Relaxed structures from a DFT study of these cases:
- a 2-atom Sn cluster on hydroxylated α-Al2O3(0001), with 15.3 bridging OH per nm²
- a single Sn adatom on hydroxylated α-Al2O3(0001), with 15.3 bridging OH per nm²
- a 3-atom Sn cluster on hydroxylated α-Al2O3(0001), with 15.3 bridging OH per nm²
- a 4-atom Sn cluster on hydroxylated α-Al2O3(0001), with 15.3 bridging OH per nm²
- a 5-atom Sn cluster on hydroxylated α-Al2O3(0001), with 15.3 bridging OH per nm²
- a 6-atom Sn cluster on hydroxylated α-Al2O3(0001), with 15.3 bridging OH per nm²

They can include metastable forms and reference structures, such as a clean host or a free molecule. Learned potentials proposed many of the starting structures, and made any amorphous part.

A slab (Al49H21O84Sn2), relaxed in rev-vdW-DF2 with the first 35 atoms held:
156
Lattice="12.5758 0 0 -6.2879 10.891 0 0 0 26" pbc="T T F"
Al 0.001 0 2
Al 8.085 1.556 2
Al 3.594 3.112 2
Al -0.897 4.668 2
Al 7.187 6.224 2
Al 2.696 7.78 2
Al -1.796 9.336 2
O 11.002 0.59 2.137
O 1.299 1.069 2.137
O 3.871 1.453 2.137
O 6.511 2.146 2.137
O 9.383 2.625 2.137
O -0.621 3.009 2.137
O 2.019 3.702 2.137
O 4.892 4.181 2.137
O 7.464 4.565 2.137
O -2.472 5.258 2.137
O 0.401 5.737 2.137
O 2.972 6.121 2.137
O 5.612 6.814 2.137
O -4.091 7.293 2.137
O -1.519 7.677 2.137
O 1.121 8.369 2.137
O 3.994 8.848 2.137
O 6.565 9.233 2.137
O -3.37 9.925 2.137
O -0.498 10.404 2.137
O 2.074 10.788 2.137
Al 5.39 1.038 3.002
Al 0.899 2.594 3.002
Al 8.984 4.149 3.002
Al 4.492 5.705 3.002
Al 0.001 7.261 3.002
Al -4.49 8.817 3.002
Al 3.594 10.373 3.002
Al 2.696 0.519 3.3
Al 10.78 2.076 3.302
Al 6.289 3.629 3.3
Al 1.796 5.184 3.301
Al -2.693 6.742 3.3
Al 5.391 8.3 3.298
Al 0.898 9.855 3.3
O 4.275 0.065 4.297
O 6.79 0.558 4.297
O 9.595 0.934 4.299
O -0.217 1.624 4.297
O 2.297 2.113 4.296
O 5.106 2.491 4.299
O 7.864 3.181 4.303
O 10.379 3.669 4.299
O 0.616 4.046 4.299
O 3.375 4.734 4.302
O 5.888 5.225 4.302
O 8.699 5.6 4.297
O -1.114 6.288 4.301
O 1.403 6.779 4.302
O 4.209 7.155 4.299
O 6.967 7.846 4.298
O -3.09 8.335 4.294
O -0.276 8.71 4.299
O 2.479 9.402 4.299
O 4.991 9.892 4.297
O -4.771 10.269 4.293
Al 0.003 0.004 5.178
Al 8.083 1.557 5.186
Al 3.59 3.108 5.18
Al -0.898 4.665 5.185
Al 7.188 6.225 5.172
Al 2.698 7.781 5.167
Al -1.791 9.331 5.178
Al 5.387 1.036 5.638
Al 0.891 2.594 5.645
Al 8.976 4.149 5.644
Al 4.489 5.698 5.635
Al 0.004 7.255 5.646
Al -4.486 8.82 5.633
Al 3.593 10.38 5.638
O 8.359 0.109 6.509
O 11.187 0.49 6.494
O 1.118 0.963 6.502
O 3.864 1.665 6.499
O 6.691 2.037 6.503
O 9.189 2.518 6.508
O -0.63 3.232 6.504
O 2.199 3.586 6.513
O 4.697 4.073 6.514
O 7.447 4.796 6.51
O -2.295 5.149 6.507
O 0.218 5.627 6.51
O 2.977 6.321 6.52
O 5.781 6.717 6.514
O 8.308 7.185 6.491
O -1.515 7.896 6.502
O 1.321 8.262 6.51
O 3.814 8.733 6.508
O 6.571 9.469 6.484
O -3.181 9.805 6.501
O -0.681 10.294 6.495
Al 2.697 0.492 7.441
Al 10.774 2.076 7.448
Al 6.276 3.631 7.436
Al -2.686 6.741 7.443
Al 5.425 8.349 7.424
Al 0.889 9.859 7.427
Al 1.786 5.165 7.47
Al 2.699 7.75 7.743
Al -0.016 0.042 7.779
Al 8.054 1.588 7.792
Al 3.555 3.086 7.773
Al -0.932 4.685 7.785
Al 7.188 6.264 7.756
Al -1.805 9.344 7.777
O 6.926 0.437 8.647
O 9.6 1.09 8.617
O 5.114 2.657 8.623
O 0.6 4.194 8.639
O 8.697 5.756 8.632
H 4.697 6.462 8.614
O 6.778 7.787 8.647
O -0.248 8.872 8.625
O 5.099 9.806 8.602
H 3.146 9.942 8.601
O -4.772 10.397 8.616
H 4.845 0.595 8.703
O -0.425 1.554 8.69
O 2.419 1.957 8.657
H 0.328 2.187 8.727
O 7.634 3.129 8.683
O 10.495 3.561 8.66
H 8.399 3.746 8.729
O 3.099 4.55 8.742
O 5.954 5.189 8.65
O -1.32 6.215 8.688
O 1.556 6.67 8.65
H -0.557 6.836 8.718
O 4.252 7.342 8.712
O -2.946 8.222 8.666
H 7.519 8.43 8.72
O 2.378 9.314 8.692
O -2.207 10.868 8.681
H 3.885 5.041 9.018
H 2.777 1.699 9.52
H -1.736 3.282 9.523
H 8.848 6.02 9.55
H -2.572 7.948 9.519
H 5.24 9.582 9.544
H -4.614 10.616 9.545
H 7.172 0.222 9.572
H 9.77 1.218 9.562
H 5.315 2.82 9.555
H 0.79 4.445 9.555
H 6.247 4.989 9.557
H 1.806 6.55 9.591
H -0.123 9.125 9.56
Sn 2.221 9.245 11.044
Sn 4.316 7.394 11.103

A slab (Al49H21O84Sn3), relaxed in r2SCAN+rVV10 with the first 35 atoms held:
157
Lattice="12.5758 0 0 -6.2879 10.891 0 0 0 26" pbc="T T F"
Al 0.001 0 2
Al 8.085 1.556 2
Al 3.594 3.112 2
Al -0.897 4.668 2
Al 7.187 6.224 2
Al 2.696 7.78 2
Al -1.796 9.336 2
O 11.002 0.59 2.137
O 1.299 1.069 2.137
O 3.871 1.453 2.137
O 6.511 2.146 2.137
O 9.383 2.625 2.137
O -0.621 3.009 2.137
O 2.019 3.702 2.137
O 4.892 4.181 2.137
O 7.464 4.565 2.137
O -2.472 5.258 2.137
O 0.401 5.737 2.137
O 2.972 6.121 2.137
O 5.612 6.814 2.137
O -4.091 7.293 2.137
O -1.519 7.677 2.137
O 1.121 8.369 2.137
O 3.994 8.848 2.137
O 6.565 9.233 2.137
O -3.37 9.925 2.137
O -0.498 10.404 2.137
O 2.074 10.788 2.137
Al 5.39 1.038 3.002
Al 0.899 2.594 3.002
Al 8.984 4.149 3.002
Al 4.492 5.705 3.002
Al 0.001 7.261 3.002
Al -4.49 8.817 3.002
Al 3.594 10.373 3.002
Al 2.695 0.518 3.279
Al 10.78 2.074 3.28
Al 6.29 3.631 3.28
Al 1.798 5.188 3.278
Al -2.695 6.744 3.278
Al 5.39 8.299 3.28
Al 0.899 9.855 3.28
O 4.276 0.068 4.279
O 6.788 0.558 4.279
O 9.6 0.933 4.279
O -0.214 1.622 4.28
O 2.297 2.117 4.28
O 5.109 2.489 4.278
O 7.87 3.179 4.282
O 10.381 3.673 4.279
O 0.619 4.043 4.279
O 3.377 4.734 4.281
O 5.888 5.225 4.279
O 8.702 5.599 4.282
O -1.117 6.29 4.277
O 1.398 6.78 4.278
O 4.206 7.154 4.28
O 6.969 7.846 4.279
O -3.093 8.338 4.278
O -0.286 8.71 4.279
O 2.48 9.402 4.279
O 4.991 9.893 4.279
O -4.774 10.268 4.278
Al 3.598 3.111 5.142
Al -0.896 4.668 5.138
Al 8.088 1.554 5.153
Al 7.186 6.222 5.15
Al 2.694 7.78 5.152
Al -1.798 9.337 5.151
Al -6.287 10.889 5.152
Al 5.393 1.035 5.612
Al 0.899 2.591 5.612
Al 8.98 4.15 5.616
Al 4.49 5.707 5.61
Al -0.003 7.267 5.604
Al -4.496 8.819 5.611
Al 3.591 10.37 5.614
O 8.36 0.121 6.46
O 11.188 0.477 6.465
O 1.117 0.964 6.465
O 3.865 1.673 6.453
O 6.698 2.036 6.463
O 9.201 2.52 6.466
O -0.629 3.226 6.451
O 2.21 3.594 6.477
O 4.703 4.076 6.471
O 7.46 4.788 6.463
O -2.284 5.152 6.48
O 0.202 5.628 6.45
O 2.966 6.332 6.467
O 5.796 6.702 6.463
O 8.294 7.183 6.454
O -1.524 7.889 6.469
O 1.309 8.261 6.452
O 3.81 8.734 6.463
O 6.562 9.456 6.461
O -3.183 9.815 6.459
O -0.682 10.292 6.462
Al 2.696 0.511 7.389
Al 10.778 2.065 7.394
Al 6.298 3.627 7.4
Al 1.777 5.191 7.381
Al -2.714 6.748 7.382
Al 5.391 8.294 7.396
Al 0.905 9.851 7.393
Al 12.554 0.017 7.725
Al 8.064 1.574 7.727
Al 3.589 3.107 7.7
Al -0.906 4.653 7.694
Al 7.165 6.24 7.723
Al 2.675 7.796 7.726
Al -1.812 9.355 7.726
O 0.635 4.212 8.549
O 1.521 6.669 8.549
H -0.48 6.829 8.539
O 6.934 0.441 8.601
O 9.605 1.107 8.572
O -0.425 1.54 8.622
O 2.465 2.009 8.623
O 5.121 2.655 8.56
O 7.664 3.095 8.625
O -2.026 3.564 8.626
O 3.213 4.665 8.646
O 6.035 5.114 8.602
H 3.961 5.299 8.585
O 8.717 5.78 8.57
O -1.243 6.218 8.638
O 4.213 7.312 8.568
O 6.765 7.763 8.62
O -2.956 8.225 8.571
H 7.512 8.384 8.64
O -0.273 8.874 8.564
O 2.271 9.315 8.624
O 5.138 9.776 8.605
O -4.769 10.445 8.573
O -2.219 10.875 8.622
H 4.828 0.593 8.653
H 0.325 2.156 8.668
H 8.414 3.711 8.67
H 3.024 9.929 8.661
H 2.874 1.693 9.435
H -1.625 3.264 9.447
H 7.282 0.175 9.454
H 9.766 1.349 9.483
H 5.261 2.864 9.487
H 0.72 4.476 9.482
H 6.358 4.85 9.468
H 8.834 6.025 9.496
H 1.618 6.484 9.495
H 4.355 7.541 9.488
H -2.774 8.036 9.499
H -0.099 9.075 9.484
H 5.497 9.505 9.453
H -4.619 10.707 9.482
Sn 3.148 4.381 11.043
Sn -1.427 6.183 11.028
Sn 0.932 5.481 12.245

A slab (Al49H21O84Sn3), relaxed in r2SCAN+rVV10 with the first 35 atoms held:
157
Lattice="12.5758 0 0 -6.2879 10.891 0 0 0 26" pbc="T T F"
Al 0.001 0 2
Al 8.085 1.556 2
Al 3.594 3.112 2
Al -0.897 4.668 2
Al 7.187 6.224 2
Al 2.696 7.78 2
Al -1.796 9.336 2
O 11.002 0.59 2.137
O 1.299 1.069 2.137
O 3.871 1.453 2.137
O 6.511 2.146 2.137
O 9.383 2.625 2.137
O -0.621 3.009 2.137
O 2.019 3.702 2.137
O 4.892 4.181 2.137
O 7.464 4.565 2.137
O -2.472 5.258 2.137
O 0.401 5.737 2.137
O 2.972 6.121 2.137
O 5.612 6.814 2.137
O -4.091 7.293 2.137
O -1.519 7.677 2.137
O 1.121 8.369 2.137
O 3.994 8.848 2.137
O 6.565 9.233 2.137
O -3.37 9.925 2.137
O -0.498 10.404 2.137
O 2.074 10.788 2.137
Al 5.39 1.038 3.002
Al 0.899 2.594 3.002
Al 8.984 4.149 3.002
Al 4.492 5.705 3.002
Al 0.001 7.261 3.002
Al -4.49 8.817 3.002
Al 3.594 10.373 3.002
Al 2.695 0.519 3.28
Al 10.78 2.075 3.281
Al 6.29 3.631 3.281
Al 1.797 5.186 3.281
Al -2.695 6.742 3.281
Al 5.392 8.299 3.28
Al 0.898 9.855 3.28
O 4.275 0.066 4.276
O 6.79 0.559 4.278
O 9.594 0.93 4.281
O -0.216 1.622 4.279
O 2.297 2.116 4.276
O 5.106 2.489 4.277
O 7.87 3.177 4.28
O 10.382 3.67 4.278
O 0.614 4.046 4.279
O 3.378 4.734 4.281
O 5.891 5.227 4.277
O 8.7 5.599 4.278
O -1.112 6.288 4.279
O 1.4 6.786 4.282
O 4.208 7.156 4.28
O 6.971 7.844 4.279
O -3.093 8.339 4.274
O -0.28 8.711 4.281
O 2.478 9.4 4.284
O 4.99 9.894 4.279
O -4.777 10.268 4.276
Al 2.699 7.779 5.146
Al -1.799 9.334 5.148
Al 0.001 -0.001 5.152
Al 8.084 1.557 5.155
Al 3.595 3.11 5.15
Al -0.898 4.667 5.15
Al 7.19 6.222 5.152
Al 5.386 1.04 5.609
Al 0.895 2.592 5.611
Al 8.982 4.148 5.613
Al 4.495 5.702 5.61
Al -0.003 7.265 5.611
Al -4.494 8.818 5.61
Al 3.593 10.376 5.61
O 8.359 0.108 6.478
O 11.187 0.481 6.464
O 1.113 0.963 6.463
O 3.868 1.677 6.46
O 6.699 2.034 6.462
O 9.198 2.515 6.469
O -0.62 3.237 6.464
O 2.203 3.587 6.465
O 4.707 4.073 6.464
O 7.464 4.788 6.464
O -2.286 5.145 6.464
O 0.221 5.64 6.469
O 2.969 6.341 6.464
O 5.799 6.7 6.463
O 8.298 7.187 6.462
O -1.526 7.899 6.455
O 1.312 8.256 6.492
O 3.805 8.743 6.472
O 6.563 9.458 6.459
O -3.188 9.813 6.46
O -0.691 10.297 6.452
Al 2.696 0.515 7.389
Al 10.784 2.076 7.395
Al 6.292 3.627 7.389
Al 1.797 5.173 7.378
Al -2.7 6.742 7.386
Al 5.407 8.298 7.389
Al 0.872 9.86 7.383
Al 12.558 0.024 7.723
Al 8.065 1.575 7.733
Al 3.573 3.123 7.721
Al -0.916 4.687 7.721
Al 7.168 6.242 7.724
Al 2.697 7.779 7.708
Al -1.823 9.352 7.718
O -0.266 8.88 8.543
O 6.921 0.442 8.573
H 4.818 0.603 8.637
O 9.608 1.096 8.567
O -0.422 1.543 8.624
O 2.441 2 8.6
O 5.113 2.655 8.566
O 7.659 3.095 8.628
O -2.042 3.562 8.607
O 0.628 4.235 8.572
O 3.184 4.657 8.615
O 6.036 5.111 8.603
H 3.961 5.243 8.623
O 8.709 5.768 8.569
O -1.312 6.224 8.603
H -0.592 6.875 8.574
O 4.235 7.32 8.557
O 6.766 7.765 8.621
O -2.942 8.224 8.604
O 5.128 9.786 8.581
H 3.075 9.961 8.559
O -4.768 10.432 8.561
O -2.221 10.876 8.615
H 0.332 2.155 8.662
H 8.411 3.71 8.662
O 1.611 6.672 8.682
H 7.515 8.383 8.658
O 2.328 9.33 8.66
H 2.799 1.73 9.449
H 6.407 4.838 9.446
H 2.148 6.252 9.368
H 7.075 0.244 9.503
H 9.771 1.308 9.486
H 5.276 2.895 9.477
H -1.677 3.292 9.453
H 0.755 4.507 9.485
H 8.872 6.03 9.475
H 4.441 7.509 9.475
H -2.581 7.988 9.464
H -0.161 9.069 9.489
H 5.407 9.55 9.469
H -4.596 10.65 9.477
Sn 2.509 9.27 11.069
Sn 0.23 6.899 11.394
Sn 0.075 9.425 12.381

A slab (Al49H21O84Sn3), relaxed in r2SCAN+rVV10 with the first 35 atoms held:
157
Lattice="12.5758 0 0 -6.2879 10.891 0 0 0 26" pbc="T T F"
Al 0.001 0 2
Al 8.085 1.556 2
Al 3.594 3.112 2
Al -0.897 4.668 2
Al 7.187 6.224 2
Al 2.696 7.78 2
Al -1.796 9.336 2
O 11.002 0.59 2.137
O 1.299 1.069 2.137
O 3.871 1.453 2.137
O 6.511 2.146 2.137
O 9.383 2.625 2.137
O -0.621 3.009 2.137
O 2.019 3.702 2.137
O 4.892 4.181 2.137
O 7.464 4.565 2.137
O -2.472 5.258 2.137
O 0.401 5.737 2.137
O 2.972 6.121 2.137
O 5.612 6.814 2.137
O -4.091 7.293 2.137
O -1.519 7.677 2.137
O 1.121 8.369 2.137
O 3.994 8.848 2.137
O 6.565 9.233 2.137
O -3.37 9.925 2.137
O -0.498 10.404 2.137
O 2.074 10.788 2.137
Al 5.39 1.038 3.002
Al 0.899 2.594 3.002
Al 8.984 4.149 3.002
Al 4.492 5.705 3.002
Al 0.001 7.261 3.002
Al -4.49 8.817 3.002
Al 3.594 10.373 3.002
Al 2.697 0.519 3.278
Al 10.779 2.075 3.279
Al 6.289 3.632 3.279
Al 1.798 5.188 3.28
Al -2.694 6.743 3.278
Al 5.39 8.297 3.281
Al 0.9 9.853 3.28
O 4.277 0.065 4.279
O 6.79 0.559 4.278
O 9.601 0.932 4.282
O -0.215 1.619 4.282
O 2.296 2.114 4.28
O 5.106 2.487 4.277
O 7.868 3.177 4.278
O 10.381 3.67 4.274
O 0.614 4.041 4.28
O 3.375 4.732 4.282
O 5.888 5.227 4.277
O 8.697 5.601 4.277
O -1.114 6.29 4.275
O 1.4 6.783 4.278
O 4.207 7.156 4.28
O 6.97 7.847 4.28
O -3.093 8.338 4.276
O -0.282 8.711 4.277
O 2.481 9.402 4.282
O 4.991 9.898 4.283
O -4.773 10.27 4.28
Al 8.086 1.555 5.149
Al 3.597 3.11 5.15
Al -0.901 4.669 5.145
Al -1.793 9.331 5.149
Al -6.285 10.89 5.145
Al 7.184 6.222 5.153
Al 2.696 7.779 5.157
Al 5.392 1.034 5.609
Al 0.895 2.598 5.607
Al 8.975 4.154 5.607
Al 4.487 5.706 5.615
Al 0 7.26 5.611
Al -4.492 8.813 5.609
Al 3.594 10.373 5.618
O 8.364 0.122 6.467
O 11.192 0.491 6.489
O 1.114 0.97 6.477
O 3.87 1.673 6.459
O 6.694 2.033 6.464
O 9.191 2.521 6.457
O -0.632 3.217 6.461
O 2.204 3.58 6.476
O 4.705 4.072 6.464
O 7.458 4.79 6.461
O -2.289 5.147 6.454
O 0.212 5.624 6.452
O 2.969 6.341 6.469
O 5.795 6.703 6.467
O 8.298 7.187 6.464
O -1.521 7.898 6.459
O 1.308 8.257 6.467
O 3.809 8.743 6.47
O 6.561 9.459 6.457
O -3.181 9.81 6.459
O -0.68 10.295 6.464
Al 2.709 0.51 7.371
Al 10.754 2.087 7.384
Al 6.292 3.63 7.395
Al 1.791 5.184 7.397
Al -2.695 6.739 7.389
Al 5.389 8.295 7.399
Al 0.904 9.849 7.395
Al 0 0.004 7.708
Al 8.057 1.573 7.719
Al 3.583 3.127 7.717
Al -0.923 4.689 7.708
Al 7.163 6.242 7.725
Al 2.671 7.792 7.735
Al -1.812 9.345 7.72
O 0.616 4.196 8.534
O -4.746 10.432 8.547
O 6.937 0.443 8.607
H 4.853 0.579 8.638
O 9.608 1.123 8.585
H 0.362 2.24 8.574
O 5.12 2.656 8.564
O 7.665 3.097 8.62
O -2.051 3.559 8.582
H 8.414 3.718 8.641
O 3.168 4.644 8.626
O 6.033 5.112 8.605
O 8.705 5.767 8.564
O -1.323 6.204 8.616
O 1.532 6.66 8.595
O 4.215 7.33 8.574
O 6.762 7.766 8.622
O -2.943 8.223 8.607
O -0.274 8.877 8.567
O 2.27 9.318 8.63
O 5.149 9.799 8.602
O -2.206 10.876 8.617
O -0.346 1.566 8.664
O 2.492 1.985 8.657
H 3.918 5.263 8.677
H -0.566 6.814 8.651
H 7.518 8.375 8.65
H 3.025 9.929 8.67
H 3.006 1.577 9.365
H -2.564 7.941 9.443
H 7.305 0.173 9.451
H 9.679 1.452 9.485
H 5.26 2.884 9.484
H -1.777 3.405 9.496
H 0.681 4.383 9.484
H 6.393 4.839 9.453
H 8.875 6.001 9.477
H 1.806 6.391 9.476
H 4.382 7.553 9.49
H -0.106 9.109 9.48
H 5.471 9.551 9.474
H -4.545 10.567 9.474
Sn -0.403 1.307 11.045
Sn 2.375 3.409 11.333
Sn -0.114 3.751 12.31

A slab (Al49H21O84Sn3, net moment 2 μB), relaxed in r2SCAN+rVV10 with the first 35 atoms held:
157
Lattice="12.5758 0 0 -6.2879 10.891 0 0 0 26" pbc="T T F"
Al 0.001 0 2
Al 8.085 1.556 2
Al 3.594 3.112 2
Al -0.897 4.668 2
Al 7.187 6.224 2
Al 2.696 7.78 2
Al -1.796 9.336 2
O 11.002 0.59 2.137
O 1.299 1.069 2.137
O 3.871 1.453 2.137
O 6.511 2.146 2.137
O 9.383 2.625 2.137
O -0.621 3.009 2.137
O 2.019 3.702 2.137
O 4.892 4.181 2.137
O 7.464 4.565 2.137
O -2.472 5.258 2.137
O 0.401 5.737 2.137
O 2.972 6.121 2.137
O 5.612 6.814 2.137
O -4.091 7.293 2.137
O -1.519 7.677 2.137
O 1.121 8.369 2.137
O 3.994 8.848 2.137
O 6.565 9.233 2.137
O -3.37 9.925 2.137
O -0.498 10.404 2.137
O 2.074 10.788 2.137
Al 5.39 1.038 3.002
Al 0.899 2.594 3.002
Al 8.984 4.149 3.002
Al 4.492 5.705 3.002
Al 0.001 7.261 3.002
Al -4.49 8.817 3.002
Al 3.594 10.373 3.002
Al 2.696 0.519 3.281
Al 10.778 2.076 3.282
Al 6.291 3.631 3.281
Al 1.797 5.188 3.279
Al -2.695 6.743 3.281
Al 5.391 8.297 3.282
Al 0.9 9.854 3.282
O 4.276 0.067 4.282
O 6.794 0.556 4.278
O 9.601 0.93 4.284
O -0.217 1.624 4.283
O 2.296 2.115 4.277
O 5.109 2.486 4.278
O 7.871 3.175 4.281
O 10.381 3.672 4.277
O 0.613 4.044 4.279
O 3.38 4.731 4.277
O 5.893 5.225 4.276
O 8.697 5.602 4.28
O -1.118 6.294 4.277
O 1.4 6.783 4.274
O 4.209 7.155 4.28
O 6.97 7.847 4.281
O -3.094 8.342 4.279
O -0.284 8.712 4.279
O 2.484 9.398 4.281
O 4.994 9.894 4.284
O -4.778 10.271 4.283
Al 3.597 3.109 5.138
Al -0.903 4.673 5.149
Al -0.001 0.005 5.152
Al 8.089 1.554 5.157
Al 7.188 6.224 5.157
Al 2.696 7.775 5.15
Al -1.797 9.337 5.153
Al 5.398 1.033 5.613
Al 0.891 2.604 5.611
Al 8.983 4.15 5.614
Al 4.499 5.697 5.606
Al -0.008 7.269 5.608
Al -4.493 8.819 5.612
Al 3.601 10.366 5.615
O 0.212 5.634 6.441
O 8.376 0.097 6.476
O 11.195 0.478 6.482
O 1.113 0.976 6.472
O 3.866 1.681 6.459
O 6.708 2.012 6.467
O 9.202 2.518 6.47
O -0.631 3.242 6.464
O 2.214 3.599 6.461
O 4.721 4.067 6.462
O 7.466 4.772 6.471
O -2.292 5.156 6.466
O 2.971 6.327 6.458
O 5.802 6.687 6.46
O 8.29 7.193 6.469
O -1.528 7.916 6.464
O 1.31 8.248 6.462
O 3.811 8.733 6.479
O 6.56 9.45 6.476
O -3.19 9.825 6.468
O -0.671 10.294 6.462
Al 2.701 0.536 7.391
Al 10.784 2.104 7.393
Al 6.319 3.596 7.41
Al 1.782 5.188 7.37
Al -2.699 6.771 7.388
Al 5.396 8.273 7.384
Al 0.911 9.829 7.403
Al 8.094 1.52 7.734
Al 3.619 3.13 7.692
Al -0.9 4.715 7.72
Al 7.175 6.196 7.736
Al 2.67 7.752 7.725
Al -1.8 9.383 7.723
Al -6.272 10.889 7.718
O 0.646 4.217 8.53
O 4.227 7.315 8.548
O 4.085 0.035 8.58
O 6.964 0.405 8.605
H 4.83 0.659 8.627
O 9.649 1.22 8.638
O -0.366 1.566 8.564
O 2.444 2.07 8.636
H 1.531 2.429 8.593
O 5.123 2.63 8.557
O 7.667 3.035 8.628
O -2.088 3.637 8.608
O 3.225 4.662 8.624
O 6.043 5.077 8.594
H 3.972 5.292 8.569
O 8.725 5.923 8.623
O -1.316 6.25 8.589
O 1.532 6.64 8.572
H -0.568 6.867 8.637
O 6.735 7.732 8.622
O -3.005 8.32 8.605
O -0.283 8.872 8.569
O 5.118 9.812 8.639
O -4.747 10.568 8.62
H 8.496 3.523 8.683
H 7.58 8.196 8.674
O 2.254 9.243 8.659
H 3.091 9.711 8.742
H 10.051 0.364 8.814
H -4.313 9.774 8.946
H 9.141 5.13 8.97
H 7.274 0.195 9.488
H -0.543 1.549 9.508
H 5.212 2.847 9.493
H -1.836 3.387 9.503
H 0.781 4.436 9.47
H 6.271 4.872 9.505
H 1.727 6.422 9.493
H 4.402 7.359 9.489
H -2.741 7.943 9.45
H -0.116 9.08 9.489
H 5.482 9.506 9.476
Sn 2.734 1.595 10.932
Sn 3.221 4.532 11.106
Sn 0.638 3.636 11.955

A slab (Al49H21O84Sn3), relaxed in r2SCAN+rVV10 with the first 35 atoms held:
157
Lattice="12.5758 0 0 -6.2879 10.891 0 0 0 26" pbc="T T F"
Al 0.001 0 2
Al 8.085 1.556 2
Al 3.594 3.112 2
Al -0.897 4.668 2
Al 7.187 6.224 2
Al 2.696 7.78 2
Al -1.796 9.336 2
O 11.002 0.59 2.137
O 1.299 1.069 2.137
O 3.871 1.453 2.137
O 6.511 2.146 2.137
O 9.383 2.625 2.137
O -0.621 3.009 2.137
O 2.019 3.702 2.137
O 4.892 4.181 2.137
O 7.464 4.565 2.137
O -2.472 5.258 2.137
O 0.401 5.737 2.137
O 2.972 6.121 2.137
O 5.612 6.814 2.137
O -4.091 7.293 2.137
O -1.519 7.677 2.137
O 1.121 8.369 2.137
O 3.994 8.848 2.137
O 6.565 9.233 2.137
O -3.37 9.925 2.137
O -0.498 10.404 2.137
O 2.074 10.788 2.137
Al 5.39 1.038 3.002
Al 0.899 2.594 3.002
Al 8.984 4.149 3.002
Al 4.492 5.705 3.002
Al 0.001 7.261 3.002
Al -4.49 8.817 3.002
Al 3.594 10.373 3.002
Al 2.696 0.52 3.282
Al 10.78 2.074 3.281
Al 6.289 3.63 3.282
Al 1.799 5.187 3.282
Al -2.693 6.743 3.279
Al 5.389 8.299 3.28
Al 0.898 9.854 3.282
O 4.276 0.066 4.279
O 6.788 0.558 4.279
O 9.597 0.933 4.278
O -0.215 1.622 4.279
O 2.298 2.115 4.279
O 5.107 2.49 4.279
O 7.87 3.177 4.281
O 10.382 3.673 4.28
O 0.617 4.045 4.279
O 3.379 4.733 4.282
O 5.89 5.229 4.279
O 8.702 5.6 4.279
O -1.114 6.288 4.281
O 1.398 6.781 4.279
O 4.209 7.155 4.282
O 6.968 7.845 4.278
O -3.092 8.337 4.278
O -0.286 8.71 4.28
O 2.478 9.4 4.279
O 4.993 9.894 4.278
O -4.778 10.267 4.28
Al -0.893 4.666 5.144
Al 7.188 6.224 5.139
Al -0.002 0.001 5.154
Al 8.085 1.554 5.154
Al 3.597 3.11 5.155
Al 2.694 7.778 5.152
Al -1.796 9.336 5.154
Al 5.388 1.035 5.615
Al 0.902 2.59 5.613
Al 8.984 4.147 5.613
Al 4.488 5.706 5.617
Al -0.001 7.262 5.611
Al -4.493 8.823 5.605
Al 3.589 10.376 5.611
O 8.361 0.121 6.465
O 11.189 0.478 6.462
O 1.114 0.958 6.466
O 3.871 1.678 6.465
O 6.695 2.032 6.468
O 9.2 2.521 6.468
O -0.624 3.228 6.457
O 2.206 3.59 6.467
O 4.71 4.078 6.47
O 7.457 4.782 6.454
O -2.282 5.15 6.479
O 0.212 5.631 6.473
O 2.97 6.344 6.466
O 5.8 6.706 6.484
O 8.287 7.184 6.452
O -1.523 7.888 6.471
O 1.303 8.256 6.466
O 3.802 8.741 6.457
O 6.563 9.445 6.473
O -3.183 9.816 6.456
O -0.684 10.293 6.467
Al 2.702 0.517 7.394
Al 10.78 2.067 7.391
Al 6.287 3.621 7.395
Al 1.807 5.183 7.402
Al -2.714 6.748 7.381
Al 5.37 8.305 7.38
Al 0.9 9.85 7.395
Al 12.561 0.02 7.73
Al 8.062 1.573 7.728
Al 3.573 3.131 7.73
Al -0.902 4.662 7.702
Al 7.181 6.208 7.696
Al 2.674 7.797 7.726
Al -1.817 9.353 7.73
O 8.723 5.767 8.549
H 7.609 8.382 8.547
O 6.932 0.441 8.604
O 9.605 1.109 8.574
O -0.423 1.54 8.623
O 2.441 1.998 8.601
O 5.114 2.662 8.572
O 7.661 3.097 8.623
O -2.028 3.566 8.623
O 0.629 4.209 8.561
O 3.172 4.653 8.627
O 6.059 5.122 8.628
O -1.277 6.222 8.649
O 1.54 6.671 8.601
H -0.527 6.853 8.584
O 4.227 7.336 8.569
O 6.844 7.773 8.643
O -2.972 8.226 8.551
O -0.278 8.867 8.568
O 2.273 9.32 8.621
O 5.128 9.78 8.571
H 3.02 9.941 8.642
O -4.763 10.429 8.565
O -2.221 10.872 8.625
H 4.82 0.594 8.663
H 0.334 2.15 8.657
H 8.411 3.713 8.669
H 3.922 5.269 8.673
H -1.631 3.259 9.444
H 7.286 0.172 9.455
H 9.758 1.362 9.484
H 2.783 1.734 9.458
H 5.279 2.899 9.485
H 0.77 4.418 9.488
H 6.456 4.823 9.452
H 8.809 6.024 9.483
H 1.846 6.415 9.475
H 4.345 7.573 9.497
H -2.876 8.038 9.498
H -0.129 9.09 9.487
H 5.303 9.589 9.5
H -4.588 10.623 9.486
Sn -1.311 5.973 11.038
Sn 6.64 7.727 11.013
Sn -3.578 6.994 12.233
